Computed properties of CaGaAlTe4 (P4/nbm)

CaGaAlTe4 was derived from BaGaAlTe4 (P4/nbm; itself a constructed crystal) by replacing Ba by Ca.

Structure relaxed by r2SCAN in our DFT code. Also run on that structure: the hybrid HSE06 (VASP) and the hybrid DD-r2SCANH+SOC (our DFT code). Relaxed separately: PBEsol (our DFT code).

Computing times, on virtual CPUs of a shared AMD EPYC server
Method | k-points | One run
r2SCAN (our DFT code) | 3×3×4 | 74 s on 1 CPU
PBEsol (our DFT code) | 3×3×4 | 35 s on 1 CPU
MS1 (VASP) | 3×3×4 | not given
HSE06 (VASP) | 2×2×2 | not given
DD-r2SCANH+SOC (our DFT code) | 2×2×2 | 2.9 min on 6 CPUs
One run is the wall time to compute the 14-atom cell from scratch, at fixed geometry with those k-points, plus any analysis of its bands, orbitals and charges, which differs between methods. One run of DD-r2SCANH+SOC (our DFT code) leaves out the run for its permittivity.

DD-r2SCANH is a dielectric-dependent global hybrid on r2SCAN, whose share of exact exchange is 1/ε∞. By the cell's electronic permittivity in r2SCAN, 1/ε∞ is 13.0%.

The crystal is tetragonal (P4/nbm). Its primitive cell in POSCAR format:
CaGaAlTe4
1.0
8.1371 0 0
0 8.1371 0
0 0 6.7315
Al Ga Te Ca
2 2 8 2
Direct
0.5 0 0.5
0 0.5 0.5
0.5 0 0
0 0.5 0
0.8234 0.6766 0.2475
0.6766 0.8234 0.7525
0.3234 0.8234 0.2475
0.1766 0.6766 0.7525
0.1766 0.3234 0.2475
0.3234 0.1766 0.7525
0.6766 0.1766 0.2475
0.8234 0.3234 0.7525
0 0 0
0.5 0.5 0

Ca has 8 Te at 3.43 Å; Al has 4 Te at 2.65 Å; Ga has 4 Te at 2.63 Å.

At 0 K, r2SCAN finds no imaginary vibration at the zone centre.

Property | Method and value
Band gap (eV) | r2SCAN gives 1.13, HSE06 gives 1.47, PBEsol gives 0.62, DD-r2SCANH+SOC gives 1.61
Formation energy (eV/atom) | r2SCAN gives −0.872, PBEsol gives −0.712
Volume per atom (Å³) | r2SCAN gives 31.84, PBEsol gives 30.02
Bulk modulus (GPa) | PBEsol gives 31
Harmonic-mean electron mass (m_e) | r2SCAN gives 0.260, PBEsol gives 0.222
Harmonic-mean hole mass (m_e) | r2SCAN gives 0.50, PBEsol gives 0.26
Shear modulus (GPa) | PBEsol gives 17
Debye temperature from elasticity (K) | PBEsol gives 195

In r2SCAN the valence edge is mainly Te p; the conduction edge is mainly Te p, Ga s and Al s.